Relaxed structures from a DFT study of interstitial H near the interface of HfO2/SiO2 on Si0.75Ge0.25(001) strained to Si

They can include metastable forms and reference structures, such as a clean host or a free molecule. Learned potentials proposed many of the starting structures, and made any amorphous part.

A periodic cell (Ge44H9Hf66O260Si200, charge -1), relaxed in HSE06:
579
Lattice="10.8885 10.8885 0 -10.8885 10.8885 0 1.0626 -0.3853 38.1647" pbc="T T T"
O -2.59 8.137 0.141
O 2.835 13.647 0.091
O -8.049 13.653 0.093
O -2.534 18.98 0.144
Si -1.421 9.267 0.224
Si 4.043 14.723 0.244
Si -6.856 14.761 0.236
Si -1.408 20.146 0.219
Si 1.593 1.75 0.342
Si 1.922 7.085 0.299
Si -6.822 9.391 0.299
Si 2.008 17.945 0.311
Si -3.69 6.982 0.418
Si 1.67 12.527 0.37
Si -3.624 17.808 0.438
Si -1.774 3.568 0.51
Si -3.393 12.692 0.512
Si 7.476 12.689 0.52
Si -1.719 14.42 0.51
Ge 3.019 10.776 1.385
Ge 5.582 8.172 1.521
Si 0.255 19.028 1.519
Si 3.042 5.533 1.622
Ge -5.308 8.181 1.65
Si 0.224 8.165 1.551
Si 8.497 10.93 1.639
Ge -8.063 10.951 1.559
Si -5.217 13.68 1.622
Si -2.388 10.939 1.653
Ge 0.105 13.589 1.746
Si 5.648 13.64 1.652
Si 3.059 16.376 1.651
Ge 0.052 2.762 1.768
Ge -2.596 5.392 1.757
Ge -2.527 16.233 1.765
Si 1.563 9.603 2.916
Ge 6.95 9.623 2.922
Si 4.207 12.231 2.907
Si -6.595 12.274 2.941
Ge 1.54 4.231 2.99
Si -1.095 6.799 2.974
Si -9.373 9.531 2.982
Ge -3.882 9.617 2.985
Ge 1.534 15.087 2.999
Si -1.07 17.68 2.975
Si -3.998 4.094 3.141
Si -6.567 6.798 3.115
Si 4.325 6.845 3.059
Si -3.975 14.99 3.145
Si -1.137 1.292 3.171
Si -1.122 12.185 3.179
Si 2.89 8.232 4.33
Si 5.569 10.955 4.347
Ge -7.969 13.637 4.347
Ge -2.526 19.06 4.307
Si -2.557 2.719 4.422
Si 0.186 5.516 4.441
Si -7.983 8.204 4.375
Ge -2.497 8.163 4.363
Si -5.287 10.94 4.382
Si -2.549 13.604 4.426
Ge 2.934 13.63 4.358
Si 0.197 16.396 4.444
Si -5.252 5.477 4.527
Si 5.63 5.505 4.483
Si 0.266 10.838 4.455
Si -10.644 10.851 4.471
Si 1.568 6.873 5.728
Si 9.712 9.521 5.748
Si 4.269 9.556 5.746
Si 6.953 12.253 5.731
Si 1.577 1.378 5.796
Si -1.169 4.1 5.775
Si 4.25 4.127 5.761
Si -3.861 6.837 5.829
Si 7.024 6.843 5.806
Si -1.146 9.534 5.764
Si -6.614 9.556 5.769
Si -3.919 12.263 5.752
Si 1.575 12.266 5.792
Si -1.168 14.99 5.778
Si 4.239 15.004 5.791
Si 1.56 17.746 5.755
Ge 2.893 5.494 7.143
Si 5.641 8.208 7.149
Ge -2.539 10.894 7.131
Ge 8.339 10.899 7.119
Ge -5.29 13.624 7.129
Ge 5.602 13.611 7.135
Si 0.197 2.741 7.154
Si -2.492 5.476 7.171
Si -5.243 8.204 7.168
Ge 0.177 8.155 7.158
Si -7.937 10.94 7.161
Si 2.953 10.938 7.152
Si 0.2 13.626 7.154
Si -2.498 16.371 7.159
Ge 2.897 16.382 7.169
Ge 0.159 19.045 7.153
Si -1.166 1.374 8.509
Ge -3.905 4.123 8.536
Si 1.532 4.117 8.534
Si -6.582 6.831 8.543
Si 4.308 6.827 8.525
Si 6.993 9.543 8.547
Ge -9.341 9.577 8.53
Ge 1.559 9.578 8.533
Si -1.162 12.266 8.515
Ge -3.905 15.02 8.533
Si 1.528 15.001 8.543
Si -1.17 6.807 8.587
Si -3.89 9.546 8.557
Si -6.607 12.273 8.573
Si 4.28 12.263 8.574
Si -1.18 17.695 8.586
Si 2.933 2.804 9.889
Si -5.271 5.477 9.939
Si 0.198 5.455 9.941
Si 5.614 5.48 9.935
Ge -7.941 8.186 9.948
Si -2.537 8.19 9.933
Ge 2.954 8.181 9.943
Si 8.346 8.193 9.93
Si -5.211 10.927 9.926
Si 0.135 10.899 9.902
Si 5.678 10.922 9.925
Si 11.018 10.901 9.901
Ge -2.542 13.595 9.94
Ge 8.349 13.591 9.942
Si 2.935 13.688 9.89
Si 0.193 16.344 9.941
Si 1.538 1.404 11.116
Si 1.54 12.291 11.119
Si -1.195 4.119 11.273
Si 4.293 4.123 11.345
Si -3.915 6.837 11.271
Si 1.553 6.814 11.318
Si 6.97 6.839 11.269
Si -6.527 9.569 11.277
Si -1.205 9.552 11.341
Si 4.365 9.563 11.277
Si 9.68 9.552 11.339
Si -1.198 15.009 11.274
Si 4.293 15.008 11.346
Si 1.548 17.703 11.319
Si -3.9 12.239 11.389
Si 6.989 12.236 11.389
Ge 0.16 2.663 12.537
Ge -7.946 11.003 12.495
Ge 2.945 10.998 12.493
Ge 0.159 13.552 12.535
Ge -2.569 5.482 12.677
Si 2.965 5.542 12.698
Ge -5.214 8.196 12.738
Si 0.194 8.186 12.67
Ge 5.675 8.195 12.742
Ge -2.572 16.373 12.675
Si 2.964 16.431 12.696
Si 0.191 19.076 12.67
Si -2.563 10.87 12.791
Si 8.325 10.869 12.792
Si -5.243 13.629 12.751
Si 5.646 13.627 12.751
Ge 1.553 4.08 13.877
Si -9.258 9.599 13.861
Si 1.632 9.597 13.861
Ge 1.552 14.969 13.876
Si -1.162 6.855 14.062
Si -6.616 12.229 14.06
Si -1.131 12.21 14.054
Si 4.273 12.226 14.059
Si 9.758 12.209 14.055
Si -3.918 15 14.141
Si 6.971 14.998 14.142
Si -1.164 17.744 14.062
Si -6.662 6.919 14.178
Si 4.226 6.918 14.181
Ge -3.864 9.526 14.339
Ge 7.025 9.525 14.342
Si 2.626 2.505 15.224
Si 0.006 5.213 15.214
Si 2.626 13.392 15.222
Si 0.005 16.103 15.213
Si 0.538 0.181 15.287
Si -2.196 2.973 15.305
Si -7.643 8.779 15.334
Si 3.246 8.778 15.336
Si 0.538 11.069 15.286
Si -2.197 13.862 15.303
Si -5.053 5.761 15.441
Si 5.836 5.761 15.443
Si -5.846 10.428 15.377
Si 5.043 10.428 15.379
Si -2.646 7.832 15.623
Si 8.242 7.831 15.624
O 1.551 1.383 15.729
O 1.551 12.271 15.727
O -1.095 4.106 15.778
O -1.096 14.995 15.777
O -3.833 6.751 15.886
O 7.055 6.75 15.889
H 0.762 5.819 16.33
H 0.76 16.709 16.328
O 3.052 3.293 16.578
O -2.741 13.1 16.644
O 8.15 13.097 16.646
O 3.052 14.18 16.576
O 0.298 10.252 16.694
O 0.298 21.14 16.695
O 2.47 8.658 16.812
H -5.609 10.854 16.787
H 5.28 10.854 16.788
O 2.471 19.547 16.81
O 5.131 5.385 16.866
O 5.13 16.277 16.864
O -1.996 8.068 17.121
O -1.995 18.956 17.121
Si 1.273 9.37 17.663
Si 1.273 20.258 17.663
Si 2.581 3.382 18.117
Si 2.581 14.27 18.115
O -4.433 14.409 18.086
O 6.457 14.413 18.08
O 1.061 3.983 18.232
O -0.849 5.917 18.174
Si -3.034 13.599 18.151
Si 7.854 13.6 18.152
O 1.062 14.871 18.23
O -0.848 16.805 18.174
Si 5.309 4.64 18.276
Si 5.309 15.53 18.273
Si -1.101 7.505 18.357
O 0.328 8.259 18.364
Si -1.1 18.393 18.357
O 0.329 19.147 18.365
O -1.673 3.477 18.631
O -1.672 14.365 18.63
O 3.816 4.221 18.783
Si -0.393 4.489 18.804
O -8.93 10.269 18.823
O 1.957 10.269 18.823
O -8.228 12.799 18.753
O 2.661 12.799 18.753
O 3.816 15.109 18.78
Si -0.393 15.377 18.803
O -3.4 12.367 19.106
O 7.483 12.371 19.11
O -4.95 5.565 19.449
O 5.939 5.565 19.449
Si -8.837 11.642 19.677
Si 2.052 11.642 19.677
O -1.868 7.752 19.793
O -1.869 18.64 19.793
O 0.546 1.25 20.05
O -4.23 10.07 20.134
O 6.657 10.071 20.136
O 0.547 12.14 20.051
O -0.181 4.708 20.379
Si -3.362 11.429 20.406
Si 7.525 11.43 20.408
O -0.18 15.594 20.378
O -1.774 11.129 20.628
O 9.113 11.131 20.626
Si -4.515 5.181 20.962
O -7.975 11.461 21.026
O 2.914 11.461 21.025
Si -4.514 16.07 20.963
Si -0.508 1.018 21.223
O -3.076 4.526 21.247
Si -0.507 11.907 21.224
O -3.075 15.414 21.248
Si -1.697 7.98 21.39
Si -1.696 18.868 21.389
Hf -4.897 8.789 21.455
Hf 5.991 8.789 21.458
O -5.622 15.048 21.596
O 5.266 15.048 21.596
O -4.52 6.652 21.665
O 6.369 6.652 21.666
O 3.237 5.758 21.835
O -0.538 8.936 21.791
O -3.836 12.099 21.788
O 7.053 12.098 21.791
O 3.237 16.646 21.834
O -0.538 19.825 21.788
Hf -1.186 4.453 21.99
O -6.74 8.223 22.044
O 4.148 8.224 22.042
Hf -1.185 15.341 21.99
O -0.863 2.402 22.064
O -0.862 13.291 22.065
O -1.581 6.564 22.23
O -3.045 8.55 22.203
O 7.844 8.55 22.203
O -1.58 17.453 22.23
O 2.845 3.145 22.334
O 1.553 7.704 22.318
O 2.845 14.032 22.334
O 1.553 18.592 22.316
Si 3.877 4.368 22.357
Si 3.877 15.256 22.357
O 0.151 0.271 22.501
Si 3.012 7.188 22.537
O 0.153 11.159 22.503
Si 3.012 18.075 22.537
O 5.411 10.25 22.741
O -5.477 10.25 22.737
Hf -7.76 11.919 22.935
Hf 3.128 11.919 22.934
O 0.381 4.797 23.313
Hf 0.696 9.231 23.301
O 0.381 15.684 23.314
Hf 0.695 20.119 23.299
O -8.296 9.955 23.447
O 2.593 9.955 23.448
Hf -3.319 6.626 23.489
Hf -3.318 17.515 23.489
Hf -4.315 11.731 23.681
Hf 6.573 11.73 23.685
O -6.005 12.816 23.735
O 4.882 12.815 23.737
O 1.58 1.814 23.883
O 1.581 12.702 23.885
O 3.833 4.598 24.011
O -4.425 5.001 23.988
O 3.833 15.487 24.011
O -4.424 15.89 23.988
Hf -0.457 1.537 24.117
O -2.041 4.857 24.109
Hf -0.456 12.425 24.119
O -2.041 15.745 24.109
O 3.345 7.209 24.209
O -5.014 7.6 24.212
O 5.875 7.6 24.212
O -2.488 12.863 24.164
O 8.4 12.863 24.165
O 3.344 18.096 24.208
Hf 1.838 3.824 24.34
Hf -6.448 9.189 24.291
Hf 4.44 9.19 24.295
Hf 1.838 14.712 24.342
O 0.569 7.822 24.829
O 0.568 18.709 24.827
Hf -0.47 6.026 24.893
O -2.167 7.43 24.945
O -0.25 10.605 24.902
O 10.637 10.604 24.899
Hf -0.47 16.913 24.894
O -2.166 18.318 24.947
O -4.67 10.148 25.053
O 6.218 10.148 25.056
Hf 5.037 5.91 25.155
O -7.179 11.21 25.232
O 3.71 11.207 25.238
Hf -3.396 14.488 25.179
Hf 7.491 14.488 25.18
Hf 5.037 16.797 25.155
O 0.112 3.056 25.423
O 0.113 13.943 25.425
O 1.37 5.477 25.617
O 1.371 16.365 25.618
O -4.32 12.558 25.686
O 6.569 12.558 25.688
Hf -6.357 13.065 25.87
Hf 4.532 13.063 25.874
O 2.71 2.998 26.052
O 2.711 13.886 26.055
O -5.31 14.886 26.092
O 5.578 14.886 26.094
Hf 2.153 7.306 26.177
O -7.183 8.765 26.19
O 3.707 8.763 26.193
Hf 2.153 18.196 26.176
O -4.193 6.255 26.492
O 6.695 6.256 26.492
O 3.749 6.015 26.671
O -2.281 9.756 26.685
O 8.607 9.755 26.684
O 3.75 16.905 26.671
O -1.105 5.987 26.769
O -1.104 16.874 26.77
Hf -2.59 7.568 26.947
Hf 8.299 7.568 26.949
Hf -4.065 10.634 26.915
Hf 6.823 10.631 26.92
O 1.457 0.762 27.019
O 1.281 9.109 27.041
Hf -0.362 10.415 26.959
Hf 10.525 10.416 26.956
O 1.459 11.648 27.023
O 1.279 19.998 27.038
O -2.906 3.742 27.073
Hf -7.871 10.459 27.078
Hf 3.019 10.456 27.085
O -2.906 14.63 27.072
O -0.96 1.445 27.206
O -0.958 12.332 27.208
Hf 0.936 2.699 27.325
Hf 0.937 13.586 27.328
O -6.196 11.773 27.509
O 4.695 11.771 27.513
O -4.387 8.814 27.723
O 6.507 8.811 27.729
Hf -4.379 4.905 28.063
Hf -4.378 15.794 28.062
O 1.942 6.889 28.231
O -0.916 7.922 28.184
O 1.944 17.78 28.231
O -0.917 18.809 28.186
O -3.629 12.017 28.341
O 7.262 12.016 28.344
O -0.503 3.902 28.361
O -0.503 14.789 28.362
O 2.242 3.771 28.48
Hf -2.016 13.373 28.546
Hf 8.873 13.375 28.546
O 2.242 14.662 28.481
O -5.979 14.556 28.629
O 4.909 14.554 28.633
Hf 3.378 5.455 28.658
O -2.866 6.163 28.708
Hf 3.377 16.346 28.658
O -2.866 17.051 28.709
Hf -0.934 5.845 28.913
Hf -0.934 16.731 28.915
O -5.671 6.385 29.007
O 5.217 6.383 29.008
O -8.119 9.708 29.04
O 2.773 9.703 29.047
O -0.264 10.315 29.035
O 10.62 10.315 29.032
Hf 0.831 8.496 29.145
Hf 0.829 19.384 29.143
Hf -5.292 12.759 29.367
Hf 5.598 12.756 29.37
O 0.92 1.854 29.518
O 0.926 12.743 29.521
Hf -5.12 8.324 29.555
Hf 5.771 8.318 29.563
O -3.588 14.342 29.573
O 7.299 14.341 29.572
O -5.481 10.475 29.812
O 5.411 10.469 29.816
O -7.159 12.385 30.055
O 3.733 12.379 30.058
O 0.178 6.919 30.272
O 0.179 17.806 30.271
Hf 2.354 2.956 30.365
O -1.618 12.744 30.429
O 9.269 12.745 30.43
Hf 2.362 13.845 30.364
O 2.894 5.088 30.537
O -3.509 8.205 30.536
O 7.378 8.192 30.549
O 2.9 15.979 30.538
Hf -7.276 10.356 30.688
Hf 3.618 10.35 30.697
Hf 10.893 11.357 30.748
Hf 0.008 11.359 30.752
O -1.346 4.634 30.91
O -1.342 15.521 30.913
O 0.895 20.228 31.048
O -6.476 8.471 31.055
O 4.42 8.464 31.065
O 0.894 9.339 31.051
O -5.037 13.374 31.403
O 5.856 13.368 31.407
Hf -2.957 14.113 31.569
Hf 7.929 14.11 31.568
O 1.947 0.829 31.758
O 1.06 3.669 31.822
O 1.948 11.711 31.767
O 1.071 14.556 31.817
Si -0.307 4.478 32.127
Si -3.172 8.387 32.103
Si 7.719 8.383 32.115
Si -0.3 15.358 32.127
O 3.507 3.369 32.222
O -3.815 4.905 32.245
O 3.514 14.256 32.221
Hf 0.275 7.848 32.316
O -3.809 15.792 32.257
Hf 0.277 18.731 32.315
O 2.404 7.193 32.423
O -1.715 7.82 32.352
O -1.012 10.971 32.438
O 9.883 10.971 32.439
O 2.401 18.083 32.422
O -1.71 18.709 32.359
O -3.418 9.928 32.491
O 7.477 9.928 32.491
Hf 2.515 5.168 32.624
Hf 2.522 16.055 32.627
Si -6.06 13.471 32.674
Si 4.831 13.467 32.679
O 0.354 5.793 32.773
O -3.083 12.57 32.786
O 7.815 12.571 32.789
O 0.357 16.675 32.773
O -4.381 7.569 32.912
O 6.52 7.567 32.937
O -7.677 9.823 32.859
O 3.219 9.816 32.861
O -6.637 11.987 33.027
O 4.254 11.982 33.024
O 4.744 5.934 33.123
Hf -6.831 7.935 33.128
Hf 4.06 7.928 33.143
Si -2.478 11.118 33.093
Si 8.416 11.116 33.095
O 4.731 16.823 33.1
O -1.121 3.57 33.231
Si -8.146 11.346 33.151
Si 2.746 11.337 33.159
O -1.103 14.427 33.22
Si -4.51 5.92 33.254
Si 6.394 5.917 33.278
O -5.462 14.181 34.01
O 5.427 14.178 34.015
O 0.283 8.703 34.099
O 0.294 19.584 34.1
O 1.917 0.771 34.461
O 1.931 11.632 34.477
O 2.434 5.179 34.578
O 2.447 16.079 34.581
O -3.708 5.826 34.667
O -2.626 10.942 34.713
O 8.274 10.938 34.715
O -3.677 16.695 34.681
Si -0.91 3.415 34.896
Si -0.883 14.279 34.889
O 3.399 7.584 34.981
O 3.428 18.482 34.978
O 0.617 2.867 35.231
O 0.631 13.717 35.238
O -1.267 4.892 35.428
O -1.641 7.447 35.403
O -2.094 13.372 35.415
O 8.791 13.369 35.417
O -1.21 15.771 35.39
O -1.618 18.319 35.415
O 3.484 2.513 35.482
Si -0.146 8.121 35.535
O 3.489 13.387 35.484
Si -5.781 13.663 35.541
Si 5.109 13.651 35.548
Si -0.131 19.005 35.539
Si 1.952 1.94 35.597
Si -2.41 6.042 35.631
Si 2.422 6.423 35.608
Si 1.967 12.79 35.628
Si -2.366 16.9 35.637
Si 2.45 17.324 35.61
Si -3.082 12.115 35.726
Si 7.805 12.108 35.726
O -4.693 12.44 35.662
O 6.197 12.428 35.653
O 0.915 6.953 35.865
O 0.948 17.858 35.883
H 5.862 7.473 36.775
O -0.084 9.182 36.787
O 5.446 14.639 36.797
O -5.456 14.655 36.79
O -0.076 20.077 36.784
O 1.866 1.243 37.05
O 2.807 5.847 37.077
O -3.026 5.973 37.126
H 5.65 9.774 37.144
O 1.894 12.093 37.074
O -2.919 16.764 37.146
O 2.853 16.754 37.076
O -2.777 11.66 37.23
O 8.113 11.662 37.232
H -5.11 9.58 37.256
H -0.222 14.499 37.344
H -0.228 3.618 37.351
Si 5.384 8.468 37.786
O -6.871 7.91 37.986
O 3.81 8.023 37.987
